Relaxed structures from a DFT study of the reaction O-Zr(NMe2)3* + H2O → O-Zr(NMe2)2(OH)* + HNMe2 (co-reactant's ligand exchange; following O-H* + Zr(NMe2)4 → O-Zr(NMe2)3* + HNMe2; the grafted Zr is bonded to two O of the surface) on hydroxylated monoclinic ZrO2(-111), with 4.5 bridging OH per nm²

They can include metastable forms and reference structures, such as a clean host or a free molecule. Learned potentials proposed many of the starting structures, and made any amorphous part.

A slab (C6H29N3O78Zr37), relaxed in r2SCAN+rVV10 with the first 45 atoms held:
153
Lattice="11.9703 0 0 -4.9808 11.1149 0 0 0 27.5" pbc="T T F"
H 0.136 2.003 6.001
H 6.455 5.707 6.001
H 0.808 9.414 6
H 7.439 2.71 6.131
H 1.79 6.416 6.131
H -3.862 10.115 6.135
O -0.314 2.757 6.399
O 6.005 6.461 6.4
O 0.357 10.167 6.4
O 7.946 3.331 6.665
O 2.297 7.037 6.664
O -3.355 10.739 6.665
O 10.665 0.424 7.316
O 5.014 4.129 7.315
O -0.636 7.834 7.316
O 4.15 0.677 7.63
O 8.146 0.699 7.563
Zr 9.684 2.355 7.648
O -1.501 4.382 7.631
O 2.496 4.404 7.561
Zr 4.033 6.059 7.648
O -3.154 8.109 7.562
O 4.819 8.087 7.63
Zr -1.617 9.764 7.648
Zr 3.741 2.632 8.046
Zr -1.91 6.337 8.046
Zr 4.411 10.042 8.046
Zr 6.226 0.108 8.101
Zr 0.575 3.813 8.1
Zr 6.894 7.518 8.101
O 1.75 2.014 8.175
O 8.07 5.719 8.178
O 2.42 9.424 8.178
Zr 0.501 0.4 8.405
Zr 6.821 4.106 8.405
Zr 1.17 7.811 8.405
O 5.89 2.14 8.743
O 0.24 5.845 8.743
O 6.559 9.55 8.743
O -0.659 2.231 9.026
O 5.661 5.936 9.027
O 0.01 9.641 9.027
O 8.57 3.07 9.241
O 2.919 6.775 9.241
O -2.731 10.48 9.24
O 3.792 3.008 9.977
O -1.864 6.694 9.993
O 4.47 10.427 9.997
O 6.69 0.183 10.317
O 1.02 3.902 10.306
O 7.355 7.595 10.339
O 0.243 0.316 10.546
O 6.57 4.02 10.542
O 0.914 7.728 10.544
Zr 5.567 2.024 10.84
Zr -0.094 5.734 10.839
Zr 6.212 9.456 10.886
O 4.252 0.468 11.037
O 4.919 7.874 11.027
O -1.406 4.165 11.075
Zr -0.272 2.336 11.168
Zr 6.04 6.036 11.163
Zr 0.395 9.748 11.16
Zr -2.679 10.961 11.245
Zr 8.617 3.528 11.286
Zr 2.97 7.265 11.253
O 9.753 1.728 11.437
O 4.082 5.446 11.385
O -1.573 9.13 11.388
Zr 8.46 0.146 11.612
Zr 2.776 3.878 11.561
Zr -2.879 7.566 11.592
O 1.791 1.879 11.856
O 8.103 5.536 11.924
O 2.465 9.292 11.893
O 7.299 1.979 12.089
O 1.639 5.699 12.103
O -3.995 9.412 12.126
O 4.557 2.974 12.397
O -1.094 6.614 12.437
O 5.236 10.306 12.49
O -0.214 2.789 13.206
O 6.076 6.475 13.198
O 0.417 10.134 13.176
O 3.313 7.331 13.378
O -2.322 11.074 13.383
O 8.924 3.587 13.546
O 8.158 0.07 13.732
O 2.44 3.751 13.665
O -3.234 7.447 13.685
Zr 1.534 1.766 13.994
Zr 7.812 5.455 14.049
Zr 2.167 9.183 14.013
O 0.259 0.182 14.333
Zr 2.144 5.794 14.311
O 0.945 7.588 14.348
Zr -3.546 9.49 14.31
O 5.66 1.417 14.448
Zr 7.633 2.004 14.374
Zr 4.55 3.246 14.35
Zr -1.057 6.982 14.368
O 6.577 3.846 14.51
Zr 5.274 10.669 14.552
Zr -1.236 3.645 14.807
O 0.201 5.206 14.85
O 4.172 5.224 14.776
Zr 4.959 7.232 14.777
O -1.483 8.91 14.771
Zr -0.699 10.953 14.76
O 6.511 8.886 14.852
O 3.982 9.113 15.028
O 9.828 1.658 15.1
O -2.33 5.474 15.071
O 3.288 1.788 15.153
O 0.524 2.599 15.724
O 1.1 10.111 15.737
O 6.702 6.317 15.775
O 3.019 6.825 16.044
O -2.58 10.549 16.017
H 1.599 10.854 16.123
H 1.078 3.208 16.22
H 7.199 7.008 16.225
H 1.995 0.225 16.39
O 7.533 1.557 16.405
H 2.551 7.578 16.422
H 8.129 4.237 16.949
N 5.279 10.741 16.965
H 0.037 0.813 17.052
Zr 9.261 1.558 17.226
N 10.154 3.58 17.16
H 7.305 10.207 17.33
H 3.65 9.486 17.439
H 9.246 5.483 17.484
H 5.225 8.683 17.48
C 6.604 11.03 17.52
C 9.009 4.418 17.572
C 4.698 9.625 17.704
H -0.22 4.844 17.791
H 0.059 3.109 18.038
C -0.701 3.892 18.06
H 11.543 0.059 18.61
H 8.735 4.206 18.614
H 4.769 9.794 18.787
H 6.956 0.986 18.939
H -1.053 3.983 19.095
N 8.993 1.402 19.289
C 7.663 1.061 19.769
H 10.917 1.772 20.053
H 7.66 0.099 20.303
C 9.915 1.508 20.396
H 7.278 1.82 20.467
H 9.992 0.565 20.96
H 9.598 2.281 21.114

A slab (C6H29N3O78Zr37), relaxed in r2SCAN+rVV10 with the first 45 atoms held:
153
Lattice="11.9703 0 0 -4.9808 11.1149 0 0 0 30" pbc="T T F"
H 0.136 2.003 6.001
H 6.455 5.707 6.001
H 0.808 9.414 6
H 7.439 2.71 6.131
H 1.79 6.416 6.131
H -3.862 10.115 6.135
O -0.314 2.757 6.399
O 6.005 6.461 6.4
O 0.357 10.167 6.4
O 7.946 3.331 6.665
O 2.297 7.037 6.664
O -3.355 10.739 6.665
O 10.665 0.424 7.316
O 5.014 4.129 7.315
O -0.636 7.834 7.316
O 4.15 0.677 7.63
O 8.146 0.699 7.563
Zr 9.684 2.355 7.648
O -1.501 4.382 7.631
O 2.496 4.404 7.561
Zr 4.033 6.059 7.648
O -3.154 8.109 7.562
O 4.819 8.087 7.63
Zr -1.617 9.764 7.648
Zr 3.741 2.632 8.046
Zr -1.91 6.337 8.046
Zr 4.411 10.042 8.046
Zr 6.226 0.108 8.101
Zr 0.575 3.813 8.1
Zr 6.894 7.518 8.101
O 1.75 2.014 8.175
O 8.07 5.719 8.178
O 2.42 9.424 8.178
Zr 0.501 0.4 8.405
Zr 6.821 4.106 8.405
Zr 1.17 7.811 8.405
O 5.89 2.14 8.743
O 0.24 5.845 8.743
O 6.559 9.55 8.743
O -0.659 2.231 9.026
O 5.661 5.936 9.027
O 0.01 9.641 9.027
O 8.57 3.07 9.241
O 2.919 6.775 9.241
O -2.731 10.48 9.24
O 3.792 3.009 9.977
O -1.864 6.694 9.993
O 4.47 10.427 9.997
O 6.69 0.183 10.317
O 1.02 3.903 10.306
O 7.355 7.595 10.339
O 0.243 0.316 10.546
O 6.57 4.02 10.542
O 0.914 7.728 10.544
Zr 5.567 2.024 10.84
Zr -0.094 5.734 10.839
Zr 6.212 9.456 10.886
O 4.251 0.468 11.037
O 4.919 7.874 11.027
O -1.406 4.166 11.074
Zr -0.272 2.336 11.168
Zr 6.04 6.036 11.163
Zr 0.395 9.748 11.16
Zr -2.679 10.96 11.245
Zr 8.618 3.528 11.286
Zr 2.97 7.265 11.253
O 9.753 1.728 11.437
O 4.082 5.446 11.384
O -1.573 9.13 11.387
Zr 8.46 0.146 11.612
Zr 2.776 3.878 11.56
Zr -2.879 7.566 11.592
O 1.791 1.878 11.856
O 8.103 5.536 11.924
O 2.465 9.293 11.893
O 7.299 1.979 12.089
O 1.639 5.699 12.103
O -3.995 9.412 12.126
O 4.557 2.974 12.397
O -1.094 6.614 12.437
O 5.236 10.306 12.491
O -0.214 2.79 13.206
O 6.076 6.476 13.197
O 0.417 10.134 13.176
O 3.313 7.331 13.378
O -2.322 11.074 13.383
O 8.924 3.588 13.545
O 8.158 0.07 13.732
O 2.44 3.751 13.665
O -3.233 7.447 13.685
Zr 1.534 1.766 13.994
Zr 7.812 5.455 14.049
Zr 2.168 9.183 14.013
O 0.259 0.183 14.333
Zr 2.144 5.794 14.311
O 0.944 7.588 14.348
Zr -3.546 9.49 14.31
O 5.66 1.417 14.446
Zr 7.633 2.004 14.373
Zr 4.55 3.246 14.35
Zr -1.057 6.982 14.368
O 6.576 3.847 14.509
Zr 5.274 10.669 14.553
Zr -1.235 3.644 14.806
O 4.172 5.225 14.776
Zr 4.959 7.232 14.777
O -1.483 8.909 14.772
Zr -0.699 10.953 14.76
O 0.201 5.206 14.85
O 6.511 8.887 14.853
O 3.982 9.112 15.029
O 9.828 1.66 15.099
O -2.33 5.474 15.07
O 3.288 1.788 15.152
O 0.524 2.599 15.723
O 1.1 10.111 15.737
O 6.702 6.317 15.775
O 3.017 6.825 16.044
O -2.58 10.55 16.017
H 1.599 10.855 16.123
H 1.078 3.209 16.219
H 7.199 7.01 16.223
H 1.996 0.226 16.388
O 7.532 1.561 16.405
H 2.549 7.578 16.422
H 8.13 4.24 16.952
N 5.278 10.742 16.965
H 0.035 0.815 17.051
Zr 9.26 1.559 17.226
N 10.154 3.58 17.161
H 7.304 10.209 17.327
H 3.648 9.491 17.442
H 9.25 5.486 17.481
H 5.221 8.685 17.485
C 6.603 11.031 17.518
C 9.012 4.421 17.573
C 4.696 9.629 17.706
H -0.218 4.838 17.796
H 0.057 3.102 18.037
C -0.7 3.887 18.063
H 11.544 0.059 18.609
H 8.739 4.214 18.617
H 4.767 9.8 18.789
H 6.942 1.02 18.937
H -1.052 3.976 19.097
N 8.986 1.405 19.288
C 7.651 1.079 19.767
H 10.914 1.749 20.055
H 7.635 0.113 20.295
C 9.907 1.497 20.396
H 7.278 1.84 20.47
H 9.973 0.551 20.956
H 9.6 2.271 21.117

A slab (C6H31N3O79Zr37), relaxed in r2SCAN+rVV10 with the first 45 atoms held:
156
Lattice="11.9703 0 0 -4.9808 11.1149 0 0 0 30" pbc="T T F"
H 0.136 2.003 6.001
H 6.455 5.707 6.001
H 0.808 9.414 6
H 7.439 2.71 6.131
H 1.79 6.416 6.131
H -3.862 10.115 6.135
O -0.314 2.757 6.399
O 6.005 6.461 6.4
O 0.357 10.167 6.4
O 7.946 3.331 6.665
O 2.297 7.037 6.664
O -3.355 10.739 6.665
O 10.665 0.424 7.316
O 5.014 4.129 7.315
O -0.636 7.834 7.316
O 4.15 0.677 7.63
O 8.146 0.699 7.563
Zr 9.684 2.355 7.648
O -1.501 4.382 7.631
O 2.496 4.404 7.561
Zr 4.033 6.059 7.648
O -3.154 8.109 7.562
O 4.819 8.087 7.63
Zr -1.617 9.764 7.648
Zr 3.741 2.632 8.046
Zr -1.91 6.337 8.046
Zr 4.411 10.042 8.046
Zr 6.226 0.108 8.101
Zr 0.575 3.813 8.1
Zr 6.894 7.518 8.101
O 1.75 2.014 8.175
O 8.07 5.719 8.178
O 2.42 9.424 8.178
Zr 0.501 0.4 8.405
Zr 6.821 4.106 8.405
Zr 1.17 7.811 8.405
O 5.89 2.14 8.743
O 0.24 5.845 8.743
O 6.559 9.55 8.743
O -0.659 2.231 9.026
O 5.661 5.936 9.027
O 0.01 9.641 9.027
O 8.57 3.07 9.241
O 2.919 6.775 9.241
O -2.731 10.48 9.24
O 3.793 3.017 9.979
O -1.858 6.699 9.991
O 4.472 10.433 9.996
O 6.687 0.187 10.32
O 1.029 3.903 10.312
O 7.355 7.599 10.332
O 0.242 0.315 10.546
O 6.57 4.021 10.544
O 0.916 7.727 10.545
Zr -0.086 5.732 10.839
Zr 5.553 2.035 10.857
Zr 6.212 9.456 10.887
O 4.246 0.465 11.029
O 4.914 7.877 11.01
O -1.403 4.167 11.058
Zr -0.267 2.34 11.163
Zr 6.041 6.039 11.16
Zr 2.971 7.266 11.25
Zr 0.396 9.754 11.156
Zr -2.681 10.957 11.245
Zr 8.623 3.532 11.276
O 9.757 1.728 11.436
O 4.089 5.449 11.397
O -1.571 9.13 11.387
Zr 8.46 0.146 11.606
Zr 2.797 3.867 11.585
Zr -2.877 7.57 11.583
O 1.79 1.875 11.857
O 8.111 5.546 11.903
O 2.462 9.299 11.889
O 7.308 1.979 12.084
O 1.647 5.696 12.112
O -4.002 9.407 12.124
O 4.539 2.94 12.423
O -1.094 6.608 12.438
O 5.226 10.297 12.499
O -0.214 2.798 13.2
O 6.104 6.54 13.181
O 0.419 10.151 13.174
O 3.309 7.355 13.372
O -2.337 11.054 13.381
O 8.964 3.605 13.519
O 8.154 0.084 13.741
O 2.435 3.746 13.7
O -3.225 7.453 13.682
Zr 1.531 1.754 13.987
Zr 7.827 5.465 14.013
Zr 2.163 9.189 14.006
O 0.242 0.177 14.332
Zr 7.638 2.038 14.32
O 6.58 3.868 14.3
Zr 2.146 5.803 14.304
O 0.943 7.595 14.34
Zr -3.555 9.483 14.318
Zr 4.532 3.25 14.435
Zr -1.059 6.987 14.367
O 5.676 1.419 14.494
Zr 5.26 10.679 14.558
O 4.18 5.26 14.717
Zr 4.959 7.254 14.748
Zr -1.22 3.656 14.797
O -1.481 8.91 14.776
Zr -0.709 10.953 14.754
O 0.201 5.215 14.855
O 6.503 8.882 14.883
O 3.971 9.124 15.032
O 3.265 1.739 15.136
O 9.8 1.676 15.104
O -2.336 5.475 15.075
O 0.519 2.586 15.712
O 1.087 10.093 15.747
O 6.648 6.223 15.791
O 3.026 6.82 16.041
O -2.609 10.527 16.025
H 1.573 10.834 16.14
H 1.082 3.179 16.218
H 7.153 6.853 16.319
H 1.964 0.204 16.39
O 7.501 1.868 16.429
H 2.557 7.567 16.43
H 6.048 2.858 16.735
O 5.261 3.453 16.671
H 5.625 4.354 16.657
H 8.271 4.435 17.049
N 5.197 10.791 16.979
H -0.019 0.825 17.05
Zr 9.244 1.653 17.224
N 10.234 3.614 17.197
H 7.213 10.218 17.341
H 3.549 9.558 17.44
H 5.113 8.742 17.523
C 6.53 11.055 17.528
H -2.472 5.581 17.565
C 9.176 4.537 17.652
C 4.593 9.692 17.724
H -0.022 4.733 17.79
H 0.112 2.982 18.038
C -0.577 3.826 18.073
H 11.478 0.093 18.618
H 8.915 4.338 18.7
H 4.644 9.877 18.806
H 6.838 1.306 18.925
H -0.898 3.95 19.114
N 8.907 1.516 19.279
C 7.547 1.322 19.756
H 10.853 1.713 20.058
H 7.443 0.375 20.306
C 9.827 1.547 20.394
H 7.241 2.129 20.439
H 9.811 0.605 20.965
H 9.577 2.352 21.102

A slab (C6H31N3O79Zr37), relaxed in r2SCAN+rVV10 with the first 45 atoms held:
156
Lattice="11.9703 0 0 -4.9808 11.1149 0 0 0 30" pbc="T T F"
H 0.136 2.003 6.001
H 6.455 5.707 6.001
H 0.808 9.414 6
H 7.439 2.71 6.131
H 1.79 6.416 6.131
H -3.862 10.115 6.135
O -0.314 2.757 6.399
O 6.005 6.461 6.4
O 0.357 10.167 6.4
O 7.946 3.331 6.665
O 2.297 7.037 6.664
O -3.355 10.739 6.665
O 10.665 0.424 7.316
O 5.014 4.129 7.315
O -0.636 7.834 7.316
O 4.15 0.677 7.63
O 8.146 0.699 7.563
Zr 9.684 2.355 7.648
O -1.501 4.382 7.631
O 2.496 4.404 7.561
Zr 4.033 6.059 7.648
O -3.154 8.109 7.562
O 4.819 8.087 7.63
Zr -1.617 9.764 7.648
Zr 3.741 2.632 8.046
Zr -1.91 6.337 8.046
Zr 4.411 10.042 8.046
Zr 6.226 0.108 8.101
Zr 0.575 3.813 8.1
Zr 6.894 7.518 8.101
O 1.75 2.014 8.175
O 8.07 5.719 8.178
O 2.42 9.424 8.178
Zr 0.501 0.4 8.405
Zr 6.821 4.106 8.405
Zr 1.17 7.811 8.405
O 5.89 2.14 8.743
O 0.24 5.845 8.743
O 6.559 9.55 8.743
O -0.659 2.231 9.026
O 5.661 5.936 9.027
O 0.01 9.641 9.027
O 8.57 3.07 9.241
O 2.919 6.775 9.241
O -2.731 10.48 9.24
O 3.797 3.012 9.975
O -1.864 6.702 9.996
O 4.473 10.429 9.997
O 6.692 0.185 10.314
O 1.015 3.907 10.305
O 7.364 7.596 10.347
O 0.242 0.314 10.545
O 6.571 4.019 10.544
O 0.914 7.729 10.544
Zr 5.57 2.023 10.841
Zr -0.107 5.743 10.854
Zr 6.215 9.454 10.886
O 4.248 0.472 11.023
O 4.923 7.873 11.018
O -1.413 4.163 11.065
Zr -0.274 2.342 11.161
Zr 6.047 6.039 11.163
Zr 2.975 7.263 11.245
Zr 0.395 9.749 11.157
Zr -2.679 10.965 11.238
Zr 8.615 3.527 11.291
O 9.753 1.728 11.439
O 4.088 5.444 11.384
O -1.568 9.136 11.396
Zr 2.776 3.877 11.549
Zr 8.461 0.15 11.611
Zr -2.861 7.558 11.614
O 1.784 1.887 11.843
O 8.102 5.536 11.93
O 2.475 9.292 11.877
O 7.296 1.975 12.095
O 1.648 5.698 12.091
O -3.99 9.412 12.132
O 4.555 2.964 12.403
O -1.109 6.59 12.462
O 5.232 10.301 12.494
O -0.216 2.805 13.202
O 6.071 6.474 13.2
O 0.455 10.194 13.161
O 3.339 7.338 13.367
O -2.337 11.108 13.37
O 8.919 3.58 13.545
O 8.158 0.071 13.74
O 2.441 3.759 13.652
O -3.248 7.442 13.716
Zr 1.523 1.781 13.985
Zr 2.176 9.174 13.979
Zr 7.813 5.452 14.053
O 0.939 7.59 14.194
O 0.252 0.189 14.333
Zr 2.129 5.796 14.276
Zr -3.559 9.501 14.293
Zr 7.635 2.005 14.388
Zr 4.548 3.258 14.354
Zr -1.072 7.004 14.438
O 5.663 1.42 14.489
O 6.57 3.847 14.507
O -1.487 8.964 14.648
Zr 5.266 10.668 14.554
Zr -0.718 10.982 14.717
Zr -1.233 3.649 14.81
O 4.151 5.232 14.804
Zr 4.957 7.23 14.771
O 6.497 8.89 14.848
O 0.22 5.209 14.875
O 3.965 9.113 15.041
O 9.83 1.662 15.105
O 3.276 1.802 15.145
O -2.335 5.454 15.071
O 0.523 2.599 15.722
O 6.694 6.314 15.778
O 1.01 9.988 15.774
O 2.942 6.857 16.037
O -2.56 10.534 16.009
H 1.079 3.211 16.213
H 7.197 7.002 16.228
H 1.511 10.686 16.227
H 2.018 0.198 16.406
O 7.543 1.59 16.425
H 2.562 7.678 16.369
H 0 8.367 16.575
O -0.387 7.475 16.685
H 0.358 6.892 16.878
H 0.067 0.773 17.037
H 8.176 4.31 16.986
N 5.282 10.744 16.976
Zr 9.271 1.567 17.234
N 10.178 3.582 17.171
H 7.299 10.157 17.301
H 9.342 5.513 17.524
H 5.204 8.684 17.488
H 3.641 9.51 17.459
C 6.623 10.996 17.507
C 9.067 4.456 17.602
C 4.692 9.634 17.718
H -0.148 4.751 17.858
H 0.055 3 18.041
C -0.673 3.811 18.088
H 11.588 0.019 18.599
H 8.796 4.241 18.645
H 4.77 9.799 18.8
H 6.913 1.333 18.973
H -1.028 3.884 19.123
N 8.993 1.445 19.301
C 7.632 1.314 19.796
H 10.953 1.577 20.057
H 7.49 0.372 20.349
C 9.926 1.446 20.404
H 7.374 2.133 20.485
H 9.885 0.506 20.977
H 9.711 2.259 21.116

A slab (C6H31N3O79Zr37), relaxed in r2SCAN+rVV10 with the first 45 atoms held:
156
Lattice="11.9703 0 0 -4.9808 11.1149 0 0 0 30" pbc="T T F"
H 0.136 2.003 6.001
H 6.455 5.707 6.001
H 0.808 9.414 6
H 7.439 2.71 6.131
H 1.79 6.416 6.131
H -3.862 10.115 6.135
O -0.314 2.757 6.399
O 6.005 6.461 6.4
O 0.357 10.167 6.4
O 7.946 3.331 6.665
O 2.297 7.037 6.664
O -3.355 10.739 6.665
O 10.665 0.424 7.316
O 5.014 4.129 7.315
O -0.636 7.834 7.316
O 4.15 0.677 7.63
O 8.146 0.699 7.563
Zr 9.684 2.355 7.648
O -1.501 4.382 7.631
O 2.496 4.404 7.561
Zr 4.033 6.059 7.648
O -3.154 8.109 7.562
O 4.819 8.087 7.63
Zr -1.617 9.764 7.648
Zr 3.741 2.632 8.046
Zr -1.91 6.337 8.046
Zr 4.411 10.042 8.046
Zr 6.226 0.108 8.101
Zr 0.575 3.813 8.1
Zr 6.894 7.518 8.101
O 1.75 2.014 8.175
O 8.07 5.719 8.178
O 2.42 9.424 8.178
Zr 0.501 0.4 8.405
Zr 6.821 4.106 8.405
Zr 1.17 7.811 8.405
O 5.89 2.14 8.743
O 0.24 5.845 8.743
O 6.559 9.55 8.743
O -0.659 2.231 9.026
O 5.661 5.936 9.027
O 0.01 9.641 9.027
O 8.57 3.07 9.241
O 2.919 6.775 9.241
O -2.731 10.48 9.24
O 3.791 3.011 9.977
O -1.864 6.696 10
O 4.474 10.42 9.998
O 6.691 0.182 10.31
O 1.015 3.908 10.309
O 7.365 7.596 10.35
O 0.246 0.313 10.546
O 6.568 4.017 10.543
O 0.913 7.724 10.546
Zr 5.565 2.025 10.841
Zr -0.106 5.739 10.858
Zr 6.216 9.451 10.882
O 4.248 0.474 11.027
O 4.922 7.873 11.028
O -1.411 4.161 11.074
Zr 0.401 9.745 11.147
Zr -0.274 2.338 11.162
Zr 6.045 6.037 11.163
Zr -2.675 10.968 11.239
Zr 8.615 3.523 11.287
Zr 2.972 7.259 11.252
O 9.75 1.722 11.428
O 4.082 5.443 11.381
O -1.569 9.137 11.381
Zr 8.46 0.141 11.61
Zr 2.772 3.878 11.562
Zr -2.855 7.553 11.617
O 1.781 1.89 11.85
O 8.1 5.532 11.928
O 2.482 9.282 11.881
O 7.294 1.969 12.088
O 1.638 5.697 12.109
O -3.985 9.41 12.133
O 4.552 2.974 12.405
O -1.109 6.592 12.473
O 5.256 10.313 12.493
O 0.481 10.2 13.135
O -0.227 2.778 13.206
O 6.06 6.459 13.197
O 2.623 0.009 13.383
O 3.31 7.331 13.381
O 8.905 3.561 13.528
O 8.169 0.065 13.73
O 2.434 3.75 13.674
O -3.266 7.426 13.725
Zr 1.521 1.78 14.002
Zr 7.798 5.439 14.048
Zr 2.172 9.177 14.003
Zr 2.124 5.797 14.315
O 0.932 7.596 14.331
Zr -3.548 9.487 14.261
O 0.277 0.175 14.405
O 5.662 1.428 14.433
Zr 7.634 1.996 14.366
Zr 4.54 3.246 14.361
Zr -1.078 6.996 14.448
O 6.568 3.838 14.54
O -1.46 8.982 14.466
Zr 5.278 10.656 14.553
Zr -0.679 10.97 14.691
Zr -1.247 3.638 14.8
O 4.159 5.222 14.791
Zr 4.949 7.223 14.776
O 6.502 8.874 14.836
O 0.195 5.205 14.867
O 3.976 9.114 15.038
O 9.826 1.656 15.103
O -2.349 5.424 15.05
O 3.28 1.769 15.166
O 0.507 2.612 15.738
O 1.068 10.098 15.723
O 6.697 6.324 15.781
O 2.994 6.828 16.045
H 7.192 7.072 16.135
O -2.449 10.356 16.082
H 1.567 10.837 16.118
H 1.058 3.242 16.211
O 7.531 1.515 16.399
H 2.519 7.581 16.416
H -2.847 11.083 16.573
O -1.412 7.704 16.708
H -1.677 8.647 16.725
H 0.096 0.764 17.028
H 8.061 4.142 16.955
N 5.305 10.74 16.975
Zr 9.258 1.545 17.218
N 10.112 3.58 17.165
H 7.309 10.147 17.321
H 9.121 5.456 17.401
H -1.638 7.286 17.542
H 5.228 8.68 17.485
H 3.664 9.502 17.454
C 6.642 10.999 17.511
C 8.942 4.386 17.555
C 4.715 9.629 17.715
H -0.3 4.901 17.772
H 0.032 3.182 18.037
C -0.753 3.938 18.057
H 11.6 0.037 18.601
H 8.689 4.214 18.611
H 4.793 9.793 18.798
H 6.931 1.012 18.954
H -1.103 4.028 19.093
N 8.974 1.408 19.284
C 7.643 1.096 19.779
H 10.91 1.761 20.025
H 7.63 0.144 20.334
C 9.906 1.519 20.382
H 7.271 1.874 20.463
H 9.974 0.584 20.961
H 9.608 2.308 21.091

A slab (C6H31N3O79Zr37), relaxed in r2SCAN+rVV10 with the first 45 atoms held:
156
Lattice="11.9703 0 0 -4.9808 11.1149 0 0 0 30" pbc="T T F"
H 0.136 2.003 6.001
H 6.455 5.707 6.001
H 0.808 9.414 6
H 7.439 2.71 6.131
H 1.79 6.416 6.131
H -3.862 10.115 6.135
O -0.314 2.757 6.399
O 6.005 6.461 6.4
O 0.357 10.167 6.4
O 7.946 3.331 6.665
O 2.297 7.037 6.664
O -3.355 10.739 6.665
O 10.665 0.424 7.316
O 5.014 4.129 7.315
O -0.636 7.834 7.316
O 4.15 0.677 7.63
O 8.146 0.699 7.563
Zr 9.684 2.355 7.648
O -1.501 4.382 7.631
O 2.496 4.404 7.561
Zr 4.033 6.059 7.648
O -3.154 8.109 7.562
O 4.819 8.087 7.63
Zr -1.617 9.764 7.648
Zr 3.741 2.632 8.046
Zr -1.91 6.337 8.046
Zr 4.411 10.042 8.046
Zr 6.226 0.108 8.101
Zr 0.575 3.813 8.1
Zr 6.894 7.518 8.101
O 1.75 2.014 8.175
O 8.07 5.719 8.178
O 2.42 9.424 8.178
Zr 0.501 0.4 8.405
Zr 6.821 4.106 8.405
Zr 1.17 7.811 8.405
O 5.89 2.14 8.743
O 0.24 5.845 8.743
O 6.559 9.55 8.743
O -0.659 2.231 9.026
O 5.661 5.936 9.027
O 0.01 9.641 9.027
O 8.57 3.07 9.241
O 2.919 6.775 9.241
O -2.731 10.48 9.24
O 3.793 3.017 9.979
O -1.858 6.699 9.991
O 4.472 10.433 9.996
O 6.687 0.186 10.319
O 1.029 3.903 10.312
O 7.355 7.599 10.332
O 0.242 0.315 10.546
O 6.57 4.021 10.544
O 0.916 7.727 10.545
Zr -0.086 5.732 10.839
Zr 5.553 2.035 10.857
Zr 6.212 9.456 10.887
O 4.246 0.465 11.03
O 4.914 7.877 11.01
O -1.403 4.167 11.058
Zr -0.268 2.34 11.163
Zr 6.041 6.039 11.16
Zr 2.971 7.266 11.25
Zr 0.396 9.753 11.156
Zr -2.681 10.957 11.245
Zr 8.624 3.532 11.276
O 9.757 1.729 11.436
O 4.089 5.449 11.397
O -1.571 9.13 11.387
Zr 8.46 0.146 11.606
Zr 2.797 3.867 11.585
Zr -2.877 7.57 11.583
O 1.79 1.875 11.857
O 8.111 5.546 11.903
O 2.462 9.299 11.889
O 7.308 1.978 12.084
O 1.647 5.696 12.112
O -4.002 9.407 12.124
O 4.539 2.941 12.422
O -1.094 6.608 12.438
O 5.226 10.298 12.499
O -0.215 2.797 13.2
O 6.104 6.54 13.181
O 0.418 10.15 13.174
O 3.309 7.356 13.372
O -2.337 11.054 13.38
O 8.964 3.605 13.519
O 8.154 0.084 13.74
O 2.435 3.746 13.699
O -3.225 7.453 13.682
Zr 1.53 1.754 13.987
Zr 7.826 5.464 14.013
Zr 2.163 9.189 14.006
O 0.242 0.177 14.334
Zr 7.637 2.038 14.32
O 6.58 3.868 14.3
Zr 2.146 5.802 14.304
O 0.943 7.594 14.342
Zr -3.555 9.483 14.318
Zr 4.532 3.25 14.434
Zr -1.059 6.986 14.367
O 5.676 1.419 14.493
Zr 5.259 10.68 14.559
O 4.18 5.26 14.715
Zr 4.958 7.255 14.749
Zr -1.22 3.656 14.797
O -1.481 8.91 14.776
Zr -0.709 10.953 14.754
O 0.201 5.214 14.855
O 6.502 8.882 14.882
O 3.97 9.124 15.032
O 3.265 1.739 15.136
O 9.799 1.676 15.105
O -2.336 5.475 15.076
O 0.52 2.587 15.712
O 1.086 10.094 15.748
O 6.648 6.223 15.791
O 3.029 6.82 16.04
O -2.607 10.527 16.024
H 1.573 10.835 16.14
H 1.082 3.182 16.216
H 7.154 6.851 16.319
H 1.966 0.204 16.39
O 7.499 1.864 16.428
H 2.56 7.568 16.43
H 6.046 2.857 16.734
O 5.26 3.453 16.671
H 5.626 4.353 16.656
H -0.014 0.821 17.048
H 8.272 4.436 17.046
N 5.198 10.792 16.979
Zr 9.241 1.651 17.225
N 10.233 3.612 17.197
H 7.214 10.211 17.33
H 3.549 9.56 17.443
H 5.112 8.741 17.518
C 6.534 11.05 17.524
H -2.47 5.58 17.564
C 9.176 4.536 17.65
C 4.595 9.691 17.724
H -0.027 4.73 17.803
H 0.11 2.977 18.038
C -0.58 3.82 18.077
H 11.489 0.083 18.614
H 8.913 4.337 18.698
H 4.649 9.873 18.805
H 6.823 1.337 18.93
H -0.904 3.935 19.118
N 8.896 1.513 19.278
C 7.535 1.332 19.759
H 10.846 1.68 20.056
H 7.419 0.379 20.297
C 9.818 1.522 20.392
H 7.244 2.134 20.454
H 9.793 0.575 20.954
H 9.579 2.323 21.108
